Relaxed structures: AuTi on amorphous HfO2

The learned potential PET-MAD made the oxide and the electrode by melting and quenching. DFT then relaxed the atoms toward forces of 0.1 eV/Å.

A periodic stack of oxide and electrode (Au35Hf42O84Ti35), relaxed in r2SCAN:
196
Lattice="10.5 0 0 0 10.5 0 0 0 26.1555" pbc="T T T"
Hf 4.755 0.246 0.043
O 3.853 4.335 0.03
O 3.249 1.565 0.13
Hf 6 4.406 0.051
Hf 0.124 8.966 0.166
Hf 1.249 1.496 0.357
Hf 2.364 5.745 0.539
O 9.907 2.657 0.594
Hf 7.914 1.669 0.714
O 5.83 2.396 0.827
O 8.063 5.561 0.767
O 9.215 0.079 1.144
O 9.288 7.928 1.23
O 1.528 7.651 1.258
O 1.357 10.16 1.283
O 0.435 4.969 1.435
O 6.655 0.106 1.604
O 4.112 9.629 1.674
O 6.904 7.678 1.772
O 5.81 4.879 2.095
O 1.37 2.339 2.202
O 7.945 3.018 2.28
Hf 8.227 9.285 2.376
O 2.789 5.703 2.487
Hf 9.999 3.319 2.635
Hf 7.42 5.923 2.702
Hf 2.384 9.086 2.689
O 4.24 1.533 2.877
Hf 5.765 3.006 2.979
Hf 1.034 5.931 3.263
Hf 5.339 10.349 3.253
O 9.322 5.158 3.418
O 1.793 0.218 3.82
Hf 2.559 2.301 3.816
O 1.238 3.984 4.028
O 6.922 9.408 3.982
O 9.506 9.536 3.968
O 9.559 2.039 4.138
O 1.448 7.802 4.073
O 6.513 1.516 4.15
O 4.055 9.139 4.231
O 4.272 3.508 4.341
O 7.823 7.05 4.368
O 6.954 4.257 4.584
Hf 0.124 0.515 4.956
O 4.919 6.34 5.132
O 0.455 5.818 5.375
Hf 7.777 2.317 5.508
Hf 8.772 5.659 5.503
O 1.509 2.022 5.574
Hf 8.117 9.057 5.626
Hf 5.154 4.545 5.91
Hf 4.611 8.052 5.932
O 8.572 0.547 6.05
Hf 0.916 7.705 6.147
O 9.353 3.721 6.225
Hf 1.139 3.948 6.252
O 9.334 7.497 6.336
O 3.094 4.414 6.545
O 6.249 9.14 6.506
O 0.241 9.662 6.472
O 2.739 8.362 6.622
O 6.178 2.691 6.724
Au 7.173 5.622 7.787
Ti 9.326 4.147 8.223
Ti 9 7.476 8.295
Ti 10.068 10.038 8.281
Ti 6.626 8.92 8.404
Ti 3.272 4.78 8.467
Ti 5.762 2.531 8.608
Au 4.896 6.858 8.6
Ti 2.636 8.173 8.594
Au 0.916 5.954 8.67
Au 0.316 2.094 8.801
Au 3.107 2.077 8.759
Au 8.175 2.551 9.819
Au 1.798 10.325 9.839
Ti 6.141 4.755 10.098
Au 6.506 0.434 10.197
Au 8.985 5.709 10.328
Au 4.508 9.039 10.371
Au 8.553 8.909 10.529
Ti 0.593 7.825 10.684
Ti 3.229 6.663 10.815
Au 3.886 3.685 10.935
Ti 1.244 4.678 11.143
Ti 6.476 7.25 11.107
Ti 9.859 0.612 11.172
Ti 4.1 0.994 11.194
Au 1.676 2.007 11.869
Ti 6.41 2.572 12.2
Au 9.514 3.169 12.164
Au 2.217 9.269 12.338
Au 7.417 5.036 12.665
Ti 6.877 9.897 12.691
Ti 4.712 5.414 12.754
Au 9.972 6.178 12.908
Ti 2.095 6.682 13.145
Ti 4.665 8.13 13.126
Au 9.895 8.973 13.114
Ti 3.894 2.833 13.59
Au 1.275 4.147 13.82
Ti 7.562 7.691 13.805
Au 10.179 1.107 13.903
Au 3.94 0.205 14.022
Au 6.64 1.357 14.606
Ti 6.092 4.032 14.798
Ti 1.438 9.797 14.816
Ti 8.818 3.132 14.892
Ti 3.354 5.256 15.156
Au 2.062 1.985 15.386
Au 8.605 5.743 15.376
Au 5.696 6.598 15.45
Ti 0.592 6.732 15.398
Ti 5.929 9.401 15.401
Ti 8.667 10.012 15.45
Au 3.319 8.086 15.502
Ti 4.659 2.097 16.481
Au 0.202 4.174 16.648
Au 9.897 1.434 16.996
Au 7.668 8.001 17.001
Au 7.207 2.563 17.127
Au 1.093 8.616 17.248
Au 4.761 4.724 17.383
Au 4.417 10.04 17.484
Ti 7.312 5.222 17.612
Au 2.326 6.1 17.587
Ti 2.469 3.307 17.707
Au 1.968 0.664 17.918
Ti 9.948 6.36 17.954
Ti 4.927 7.42 17.952
Ti 6.863 0.127 18.298
Ti 9.542 9.514 18.539
O 2.226 3.369 19.547
O 7.273 5.211 19.532
O 9.691 7.63 19.543
Hf 0.071 3.347 19.624
O 10.443 5.275 19.665
O 7.773 9.422 19.748
O 5.511 7.609 19.82
O 6.707 1.188 19.925
Hf 7.637 7.318 19.871
O 10.162 0.094 20.088
Hf 6.838 3.296 20.171
O 2.528 8.197 20.208
O 8.8 2.63 20.3
Hf 1.632 10.029 20.439
Hf 0.925 6.881 20.618
Hf 8.421 0.562 20.992
O 4.936 2.946 21.032
O 3.669 10.283 21.073
O 2.514 5.783 21.329
Hf 4.271 8.253 21.273
Hf 3.027 3.812 21.369
O 0.929 3.274 21.568
O 8.039 6.721 21.792
O 0.59 8.612 21.816
Hf 4.798 1.083 22.162
O 7.292 4.029 22.158
O 1.367 0.457 22.314
O 8.513 9.456 22.378
O 6.85 1.123 22.486
O 0.229 6.26 22.479
O 5.106 6.684 22.564
O 9.27 1.489 22.691
O 3.174 2.175 22.69
O 5.35 9.438 22.74
O 3.018 7.99 22.945
Hf 9.373 7.729 23.137
Hf 0.58 2.186 23.157
Hf 6.758 5.785 23.172
O 3.017 4.492 23.403
Hf 1.991 6.177 23.527
Hf 7.815 2.677 23.652
Hf 1.788 9.529 23.666
O 7.054 7.793 23.827
Hf 7.166 9.896 23.807
O 9.68 3.513 24.018
O 5.709 3.854 24.209
O 4.908 1.223 24.282
Hf 4.713 7.925 24.36
O 8.684 6.105 24.512
O 0.696 8.037 24.474
Hf 3.686 2.936 24.639
O 1.586 2.693 24.859
O 3.454 9.575 24.931
O 0.671 0.152 24.99
O 7.636 1.002 24.977
O 8.848 8.861 24.995
O 0.975 5.426 25.158
O 3.244 6.792 25.18
O 5.937 6.29 25.308
O 5.99 9.155 25.512
O 7.781 3.482 25.596
Hf 9.664 4.627 25.721
Hf 7.618 7.427 25.928

A periodic stack of oxide and electrode (Au35Hf42O84Ti35), relaxed in r2SCAN:
196
Lattice="10.5 0 0 0 10.5 0 0 0 26.2419" pbc="T T T"
O 10.017 0.272 0.035
O 7.217 0.795 0.147
O 6.582 4.962 0.153
Hf 8.586 5.517 0.2
O 4.198 3.701 0.338
O 1.851 6.116 0.333
Hf 3.308 1.834 0.422
O 8.717 3.454 0.631
Hf 6.818 2.864 0.901
O 9.74 8.327 1.143
O 4.538 8.636 1.13
Hf 5.705 10.36 1.216
Hf 5.968 6.904 1.328
O 7.136 8.857 1.337
O 10.185 5.474 1.368
O 1.955 8.452 1.4
O 4.132 6.137 1.577
Hf 0.415 9.952 1.692
O 2.805 0.401 1.815
O 5.115 1.823 1.782
Hf 0.228 3.563 1.815
O 2.378 3.018 1.998
O 7.876 6.218 2.142
O 0.316 1.507 2.339
Hf 0.987 6.734 2.27
O 6.115 4.185 2.474
Hf 4.078 4.301 2.486
O 7.432 1.713 2.685
O 9.159 10.104 2.785
Hf 8.261 8.203 2.966
Hf 3.39 9.15 3.115
O 9.221 3.43 3.234
O 5.36 10.183 3.221
O 1.192 4.922 3.273
O 6.038 7.47 3.292
Hf 2.184 1.551 3.563
O 10.12 7.557 3.572
O 1.343 9.883 3.561
Hf 9.171 1.361 3.811
O 2.309 7.509 3.801
Hf 7.739 4.716 3.863
Hf 5.84 1.544 3.989
O 3.97 2.724 4.014
O 3.922 5.247 4.238
O 3.344 0.226 4.539
O 0.849 2.457 4.723
O 7.642 8.947 4.746
O 6.463 3.587 4.905
O 7.643 6.365 5.027
O 4.184 8.369 5.132
Hf 0.604 8.629 5.126
O 7.634 1.075 5.167
O 9.343 4.758 5.334
O 9.97 10.484 5.292
Hf 0.774 4.381 5.363
Hf 6.128 7.745 5.369
Hf 3.118 6.558 5.576
O 1.057 6.502 5.715
Hf 4.678 3.713 5.846
O 5.031 1.552 5.949
O 5.181 5.947 6.181
O 2.725 4.482 6.317
Hf 8.355 10.033 6.336
O 9.56 8.22 6.422
Hf 4.046 10.293 6.38
O 1.983 9.305 6.452
Hf 8.953 6.267 6.689
O 5.939 9.508 6.746
O 7.263 7.423 7.471
Au 0.728 1.832 7.932
Ti 5.755 6.031 8.005
Au 10.402 4.399 8.2
Ti 2.499 4.145 8.299
Ti 1.361 9.632 8.275
Au 3.296 7.263 8.443
Au 3.349 1.368 8.571
Ti 5.844 8.684 8.6
Au 5.084 3.509 8.743
Au 7.686 4.373 8.716
Au 9.345 10.489 9.047
Ti 7.109 1.654 9.135
Au 0.589 6.948 9.125
Ti 8.428 8.02 9.192
Au 3.403 9.52 10.041
Au 9.326 2.601 10.23
Ti 3.781 5.471 10.349
Ti 1.153 1.062 10.448
Au 6.532 6.468 10.452
Ti 9.215 5.508 10.652
Au 7.167 9.885 10.804
Ti 5.131 0.997 10.929
Au 1.161 4.491 10.893
Ti 0.676 8.79 11.018
Au 3.323 2.88 11.094
Ti 6.518 3.606 11.24
Ti 5.242 8.339 11.795
Au 2.674 7.371 12.048
Au 8.863 8.145 12.072
Ti 8.761 0.875 12.284
Ti 3.242 10.186 12.617
Au 9.517 3.544 12.784
Au 5.033 5.703 12.756
Au 7.729 5.682 12.901
Au 0.231 6.138 13.088
Au 0.552 10.387 13.135
Ti 1.432 2.359 13.19
Ti 4.228 2.38 13.468
Au 6.766 2.42 13.527
Ti 2.65 4.97 13.461
Ti 5.789 10.305 13.712
Ti 4.061 7.942 14.401
Ti 1.153 8.226 14.53
Ti 6.721 7.508 14.642
Au 8.625 9.483 14.624
Au 8.953 1.831 14.983
Ti 8.087 4.338 15.042
Ti 3.183 0.236 15.116
Ti 5.356 4.629 15.133
Ti 0.287 4.322 15.226
Au 9.436 6.876 15.485
Ti 2.813 3.213 15.575
Au 0.881 1.357 15.804
Au 2.786 5.811 16.074
Au 5.068 1.97 16.223
Au 5.424 9.533 16.356
Au 7.22 5.912 16.941
Ti 4.975 7.03 16.91
Au 2.715 8.547 16.922
Au 0.033 9.402 16.974
Au 7.69 0.777 17.237
Ti 0.672 6.717 17.398
Ti 7.949 8.588 17.363
Au 9.357 3.91 17.477
Ti 2.428 0.679 17.784
Au 1.607 3.66 17.835
Ti 6.798 3.327 18.117
Ti 10.024 1.431 18.314
Ti 5.368 0.424 18.552
Ti 4.268 3.064 18.785
O 0.059 6.542 19.189
O 8.118 8.131 19.281
Hf 8.402 6.044 19.398
O 3.584 1.205 19.498
O 7.209 4.254 19.677
Hf 1.561 2.114 20.241
O 10.101 1.726 20.346
O 5.709 10.053 20.301
O 1.704 4.095 20.598
O 6.807 6.517 20.735
O 4.679 3.355 20.864
Hf 0.966 6.041 20.948
Hf 7.089 8.646 20.93
O 9.463 5.593 21.245
Hf 4.709 1.085 21.361
O 8.684 10.046 21.398
Hf 6.388 4.685 21.535
O 2.999 6.161 21.488
O 3.248 9.767 21.884
Hf 8.666 1.517 22.046
O 2.662 1.999 22.003
O 7.88 3.428 22.037
O 0.952 7.845 22
O 6.631 1.171 22.24
Hf 3.069 4.132 22.253
Hf 3.263 7.833 22.645
O 5.288 7.925 22.555
O 8.096 7.986 22.59
Hf 9.956 9.005 22.713
O 4.9 4.789 22.944
O 0.971 5.001 22.865
Hf 9.262 4.662 22.989
O 0.56 0.238 23.217
O 10.017 2.787 23.227
O 4.513 1.085 23.404
O 7.328 5.496 23.41
Hf 2.663 0.269 23.557
O 8.534 0.897 24.027
Hf 6.681 7.433 23.966
O 2.658 6.592 24.244
O 3.003 3.887 24.295
Hf 6.341 0.904 24.37
O 2.994 9.007 24.48
O 9.728 8.634 24.569
O 6.749 9.375 24.682
Hf 10.474 1.598 24.835
O 9.812 5.391 24.819
Hf 1.395 5.032 24.91
O 6.242 2.86 25.023
Hf 5.073 4.551 24.979
O 1.978 1.204 25.237
O 5.063 6.731 25.343
O 4.657 0.577 25.832
O 7.696 7.231 25.777
O 0.706 3.29 25.972
Hf 3.188 7.562 26.04
Hf 8.501 9.331 25.95

A periodic stack of oxide and electrode (Au35Hf42O84Ti35), relaxed in r2SCAN:
196
Lattice="10.5 0 0 0 10.5 0 0 0 25.8912" pbc="T T T"
Hf 0.779 0.341 0.025
Hf 0.653 3.873 0.041
O 2.743 4.194 0.01
O 7.086 9.396 0.035
O 4.317 9.495 0.14
O 9.288 7.914 0.189
O 9.243 1.088 0.267
Hf 4.256 5.542 0.49
Hf 7.682 3.715 0.583
O 7.98 5.672 0.593
O 2.854 7.094 0.639
O 5.252 1.495 1.022
Hf 7.39 7.583 1.131
O 5.4 7.092 1.222
Hf 0.711 7.457 1.174
Hf 3.407 2.623 1.286
O 9.655 3.435 1.526
O 1.547 3.061 1.937
Hf 4.04 8.498 2.017
O 0.528 0.433 2.068
O 4.196 4.449 2.196
O 2.086 8.838 2.225
Hf 9.217 1.381 2.277
O 7.38 2.686 2.3
O 0.651 5.9 2.56
O 7.687 0.223 2.837
O 10.128 8.293 2.767
Hf 5.873 1.352 3.015
O 7.181 8.102 3.008
O 4.827 10.049 2.981
O 3.899 2.114 3.177
O 7.237 5.414 3.219
Hf 0.722 3.807 3.664
Hf 1.067 9.678 3.73
O 3.954 7.854 3.918
O 9.479 2.476 3.999
Hf 4.163 3.972 4.199
Hf 10.207 6.837 4.177
Hf 7.94 3.885 4.282
O 6.012 3.016 4.396
O 2.319 4.849 4.463
O 9.831 10.459 4.47
O 9.77 4.899 4.553
Hf 7.864 9.513 4.554
Hf 6.665 6.658 4.679
O 1.289 7.829 4.83
O 6.165 0.488 4.898
O 2.563 10.421 4.881
O 4.807 5.712 4.987
O 8.603 7.623 5.043
Hf 4.543 9.542 5.102
O 1.139 2.459 5.196
Hf 2.969 6.686 5.362
O 6.24 8.516 5.417
O 7.383 5.179 5.837
O 3.968 2.813 5.899
Hf 9.668 1.474 6.003
O 7.898 2.692 6.077
Hf 5.809 1.981 6.336
Hf 2.514 1.429 6.356
O 8.296 10.427 6.422
O 3.724 8.199 6.482
O 4.417 0.389 6.747
O 0.718 0.688 7.036
Ti 7.608 4.253 7.536
Au 1.967 5.681 7.675
Ti 3.727 7.612 8.295
Ti 7.928 10.141 8.275
Au 10.106 4.466 8.474
Ti 4.842 0.153 8.715
Au 5.479 5.51 8.83
Ti 0.678 0.837 8.94
Au 8.803 2.078 8.859
Au 6.22 8.255 8.909
Au 5.799 2.745 8.981
Au 2.95 2.021 9.09
Au 8.305 6.441 9.232
Au 10.075 9.057 9.485
Au 2.401 9.295 9.74
Ti 0.548 6.66 9.844
Au 1.903 4.326 10.107
Au 7.28 0.735 10.717
Ti 7.49 3.9 10.745
Au 3.505 6.839 10.882
Ti 10.048 3.309 11.092
Ti 4.476 4.167 11.07
Au 4.587 1.311 11.238
Ti 6.226 6.527 11.176
Ti 8.234 8.761 11.311
Ti 5.162 9.119 11.316
Au 10.416 0.618 11.65
Au 9.194 6.211 11.885
Ti 2.08 2.36 11.997
Ti 0.797 8.325 12.058
Ti 1.608 5.719 12.347
Au 2.715 10.121 12.439
Au 8.172 2.24 13.018
Ti 6.403 0.219 13.235
Ti 7.34 4.711 13.229
Au 4.759 2.963 13.386
Au 4.594 5.804 13.455
Au 7.073 7.638 13.474
Au 10.279 4.164 13.556
Au 9.233 9.501 13.74
Ti 4.44 8.522 13.79
Ti 0.305 1.591 14.193
Ti 2.318 3.975 14.314
Ti 9.83 6.904 14.436
Ti 3.19 1.018 14.678
Au 2.223 6.931 14.654
Ti 1.295 9.475 14.75
Ti 6.426 2.672 15.42
Au 8.424 0.979 15.542
Ti 6.415 5.689 15.551
Au 5.577 0.14 15.706
Ti 8.72 3.866 15.724
Ti 7.289 8.727 15.913
Au 4.274 3.937 16.005
Ti 3.804 8.711 16.322
Au 1.746 2.506 16.481
Au 0.645 5.082 16.524
Au 9.712 9.368 16.775
Au 8.662 6.558 16.899
Ti 1.129 7.674 16.999
Ti 3.378 6.002 17.142
Au 2.145 10.423 17.459
Ti 10.244 1.318 17.613
Ti 4.291 1.918 17.632
Au 5.75 7.163 17.563
Ti 7.157 1.332 17.956
Ti 6.46 3.936 17.958
Au 9.183 3.788 18.227
Au 4.931 10.022 18.449
O 1.046 7.566 18.948
O 3.147 5.908 19.144
Ti 3.027 8.182 19.115
Hf 1.064 5.446 19.314
O 0.092 0.903 19.426
O 3.708 2.511 19.375
Hf 0.083 9.334 19.674
O 7.404 1.169 19.892
O 1.039 3.467 19.946
O 6.089 4.14 19.943
Hf 5.041 6.071 19.998
Hf 1.968 1.672 20.101
O 8.57 8.712 20.064
Hf 5.407 1.829 20.387
O 9.653 5.345 20.421
O 4.299 7.951 20.66
O 1.966 9.695 20.778
O 6.906 6.303 21.175
O 0.261 7.845 21.201
Hf 7.803 10.197 21.263
O 1.695 5.412 21.362
Hf 8.951 7.112 21.438
O 5.756 10.471 21.402
O 3.552 1.27 21.553
Hf 7.481 4.266 21.599
Hf 3.954 9.681 21.694
O 9.844 10.205 21.673
Hf 0.217 3.977 21.888
O 4.455 5.762 21.955
O 1.242 2.147 22.083
O 6.266 2.7 22.091
O 8.973 2.865 22.319
O 7.47 8.418 22.454
O 9.005 5.417 22.728
Hf 0.726 9.095 22.734
Hf 2.723 5.527 23.019
Hf 5.914 6.93 23.024
O 6.58 4.884 23.327
O 2.073 7.473 23.282
O 3.607 3.562 23.418
O 4.772 8.672 23.354
O 2.497 10.108 23.428
O 7.704 0.28 23.452
Hf 2.621 1.76 23.528
O 9.735 7.72 23.473
O 1.045 4.477 23.677
Hf 5.543 3.231 23.903
O 4.679 1.311 24.051
Hf 9.018 1.769 24.096
O 10.114 10.273 24.216
Hf 8.358 9.032 24.32
O 4.256 6.405 24.449
O 7.275 7.161 24.591
O 0.617 2.105 24.69
Hf 9.099 6.027 24.695
Hf 3.205 8.305 24.743
O 7.128 2.23 24.995
O 9.138 3.865 24.968
Hf 5.708 0.322 25.413
O 1.359 8.937 25.585
O 2.593 1.298 25.82
O 5.65 4.156 25.797
O 0.332 5.861 25.766

A periodic stack of oxide and electrode (Au35Hf42O84Ti35), relaxed in r2SCAN:
196
Lattice="10.5 0 0 0 10.5 0 0 0 26.3141" pbc="T T T"
Hf 8.116 4.33 0.129
Hf 8.657 8.793 0.069
Hf 5.541 6.554 0.26
O 6.911 8.116 0.277
O 1.431 10.354 0.318
O 3.927 0.203 0.718
O 1.326 4.926 0.888
O 9.883 7.391 0.983
O 2.057 7.579 0.976
O 4.666 3.095 1.123
O 6.428 0.598 1.225
O 6.922 5.54 1.382
O 4.474 8.243 1.382
O 10.374 1.76 1.644
O 9.403 4.798 1.611
O 2.324 2.764 1.651
O 3.997 5.613 1.675
O 7.761 2.925 1.803
O 9.074 9.561 1.955
Hf 2.153 0.773 2.183
Hf 8.265 0.997 2.17
Hf 0.434 3.68 2.28
Hf 5.179 9.935 2.427
Hf 3.233 7.184 2.739
Hf 10.216 8.087 2.844
Hf 3.999 3.912 2.9
O 1.195 9.626 3.046
Hf 7.841 4.898 3.126
O 3.873 0.633 3.186
O 6.921 10.355 3.44
O 5.839 4.404 3.56
O 8.976 6.662 3.612
O 1.363 6.985 3.561
O 1.837 4.125 3.738
O 9.384 3.735 3.903
O 4.431 8.472 3.902
O 1.489 1.477 4.031
O 9.146 0.97 4.226
O 3.639 5.809 4.245
O 9.665 8.918 4.79
O 4.159 3.063 4.881
Hf 0.752 10.227 4.971
Hf 1.544 5.65 5.142
O 7.283 5.657 5.093
Hf 7.603 10.346 5.271
Hf 5.316 5.257 5.46
Hf 9.267 2.616 5.56
Hf 2.167 2.703 5.569
Hf 8.585 7.146 5.642
O 7.184 8.477 5.716
O 2.37 9.362 5.679
O 5.526 0.036 5.76
O 7.329 1.901 5.779
O 0.476 3.953 5.912
Hf 4.291 8.936 5.926
O 0.315 1.341 6.246
O 0.136 6.662 6.25
Hf 5.3 1.987 6.384
O 4.87 7 6.444
O 2.706 4.681 6.451
O 3.296 1.447 6.702
O 5.857 3.92 6.808
Ti 1.232 4.306 7.827
Ti 0.067 1.473 8.16
Ti 0.115 7.04 8.198
Au 7.956 6.382 8.335
Au 9.09 3.611 8.356
Ti 5.164 7.022 8.414
Ti 2.857 1.75 8.515
Au 2.599 8.094 8.494
Ti 6.4 4.2 8.662
Au 9.831 9.435 8.671
Au 5.274 9.585 8.849
Au 7.885 0.867 8.854
Au 3.623 4.14 9.325
Au 5.289 1.873 9.374
Ti 7.645 8.633 9.834
Au 1.343 0.314 10.161
Ti 1.839 6.034 10.244
Au 0.911 3.145 10.259
Ti 9.66 5.479 10.472
Ti 8.254 2.872 10.777
Ti 3.531 9.185 10.796
Au 7.019 5.725 10.886
Au 4.327 6.334 10.863
Ti 0.402 8.329 10.964
Ti 6.109 0.317 11.325
Ti 5.417 3.649 11.483
Au 9.186 0.296 11.594
Ti 3.204 1.593 11.656
Au 8.634 7.585 12.197
Ti 5.84 8.028 12.266
Au 2.71 4.234 12.409
Ti 0.121 3.307 12.731
Au 0.533 6.084 12.743
Au 1.409 10.018 12.77
Au 7.214 2.056 13.025
Ti 2.897 7.57 12.964
Ti 8.115 4.864 13.122
Ti 4.374 10.058 13.299
Au 5.125 5.496 13.48
Au 7.302 9.809 13.826
Ti 4.777 2.566 13.96
Au 2.224 1.867 14.229
Ti 9.778 0.432 14.36
Ti 10.091 8.214 14.462
Au 7.296 7.065 14.671
Au 8.995 3.053 14.831
Ti 2.863 4.962 14.971
Ti 4.656 7.887 15.163
Ti 2.275 9.81 15.165
Au 10.196 5.476 15.295
Ti 6.901 1.513 15.712
Ti 6.183 4.591 15.681
Au 1.857 7.221 15.839
Au 4.809 10.473 15.99
Ti 0.802 3.066 16.102
Ti 8.259 9.202 16.297
Au 4.148 3.08 16.571
Au 9.248 1.172 17.021
Au 0.477 9.644 17.122
Au 2.428 1.15 17.26
Au 7.739 6.41 17.329
Au 7.946 3.573 17.37
Au 4.072 5.928 17.433
Ti 10.188 7.226 17.529
Au 5.786 8.285 17.596
Ti 3.171 8.683 17.667
Au 10.466 4.68 18.027
Ti 2.402 4.125 18.643
Ti 5.806 3.496 18.695
Ti 0.262 2.157 18.983
O 10.319 7.505 19.429
O 2.903 9.099 19.642
O 3.962 3.329 19.849
O 4.878 0.436 19.892
Hf 3.131 1.457 19.883
Hf 0.829 9.227 19.907
Hf 7.335 6.542 19.997
O 6.78 2.35 20.126
O 7.08 8.633 20.097
O 1.195 0.872 20.243
O 6.282 4.744 20.214
O 8.876 5.176 20.358
O 2.182 5.329 20.413
Hf 4.884 8.882 20.361
O 9.587 2.462 20.481
O 5.301 6.928 20.65
Hf 4.218 5.235 20.747
Hf 0.282 6.036 20.8
O 9.8 9.867 21.119
Hf 7.98 3.635 21.262
Hf 5.895 1.301 21.53
O 1.203 7.818 21.531
O 8.703 7.271 21.693
Hf 8.004 9.164 21.757
O 5.956 9.831 21.944
Hf 10.267 1.222 22.007
O 3.88 1.591 21.97
O 7.981 0.724 22.304
O 3.986 8.505 22.326
O 4.383 4.783 22.607
O 1.511 0.043 22.677
O 1.227 2.638 22.672
O 7.314 5.091 22.722
O 10.291 5.46 22.725
O 6.457 2.705 22.863
O 9.086 2.953 22.938
Hf 2.162 8.722 23.013
Hf 2.719 1.536 23.581
O 7.223 8.272 23.556
Hf 8.506 6.495 23.651
Hf 5.751 4.356 23.95
Hf 5.402 9.176 23.857
O 9.917 0.741 24.033
Hf 0.201 3.898 24.022
Hf 7.979 1.611 24.228
O 3.429 10.153 24.351
O 6.178 0.43 24.593
O 4.059 2.585 24.793
O 1.73 5.067 24.775
O 9.61 7.856 24.825
O 1.79 7.963 24.797
O 6.96 5.723 25.116
O 1.526 2.462 25.224
O 9.543 5.329 25.179
O 4.599 7.917 25.176
O 6.784 2.974 25.419
O 9.398 2.874 25.476
O 4.505 5.105 25.481
Hf 0.698 6.59 25.933
Hf 0.061 1.168 25.954
Hf 2.895 3.983 26.137
O 8.629 0.413 26.155
Hf 5.312 1.646 26.248
Hf 3.06 8.975 26.173
